Relaxed point defects in SnSiGe2 (Cmcm)

Each is one defect in a periodic cell, named by the atoms that it adds and removes. Nearby atoms may have rearranged, and its site needn't be the most stable one. Unless it was free, the lattice is the bulk crystal's, which may come from another functional.

One Sn vacancy (Ge24Si12Sn11), relaxed in r2SCAN:
47
Lattice="-4.1271 5.8522 8.2647 -4.1271 -5.8522 8.2647 16.5086 0 -8.2647" pbc="T T T"
Ge 14.335 -0.7 -5.189
Ge 10.433 0.67 -3.064
Si 12.386 2.064 -3.109
Ge 6.09 -0.708 -1.063
Sn 12.381 3.622 -1.053
Sn 8.269 -2.242 -1.013
Ge 10.446 -0.713 -0.952
Si 12.389 -2.108 -0.453
Ge 10.449 -5.087 1.043
Si 8.365 -3.817 1.034
Ge 6.028 0.679 1.026
Ge 1.932 0.765 1.024
Ge 10.366 0.76 1.042
Si 4.016 2.035 1.032
Sn 8.183 2.263 1.119
Ge 10.441 -0.699 3.041
Sn 0 -2.23 3.119
Sn 8.271 -2.238 3.075
Si 4.15 -2.076 3.067
Ge 2.166 -0.689 3.054
Ge 6.106 -0.68 3.114
Sn 4.112 3.61 3.079
Ge 6.292 5.144 3.129
Si 8.244 3.754 3.269
Sn -0.012 2.261 4.84
Ge 1.948 -5.182 5.13
Ge -2.166 0.67 5.145
Ge 2.151 0.703 5.119
Si -0.005 -3.789 5.175
Sn 4.127 -3.639 5.165
Ge 6.103 0.703 5.211
Si 4.127 2.078 5.165
Sn 8.266 2.261 5.491
Si 0.01 3.754 7.062
Ge 2.148 -0.68 7.217
Sn -0.017 -2.238 7.256
Si 4.104 -2.076 7.264
Ge -2.187 -0.699 7.289
Ge 6.088 -0.689 7.277
Ge -1.953 5.153 7.255
Sn 0.072 2.263 9.212
Ge 2.227 0.679 9.305
Ge -2.112 0.76 9.289
Si -4.127 2.097 9.298
Si -4.134 -2.108 10.784
Ge -2.192 -0.713 11.283
Ge -6.088 0.67 13.451
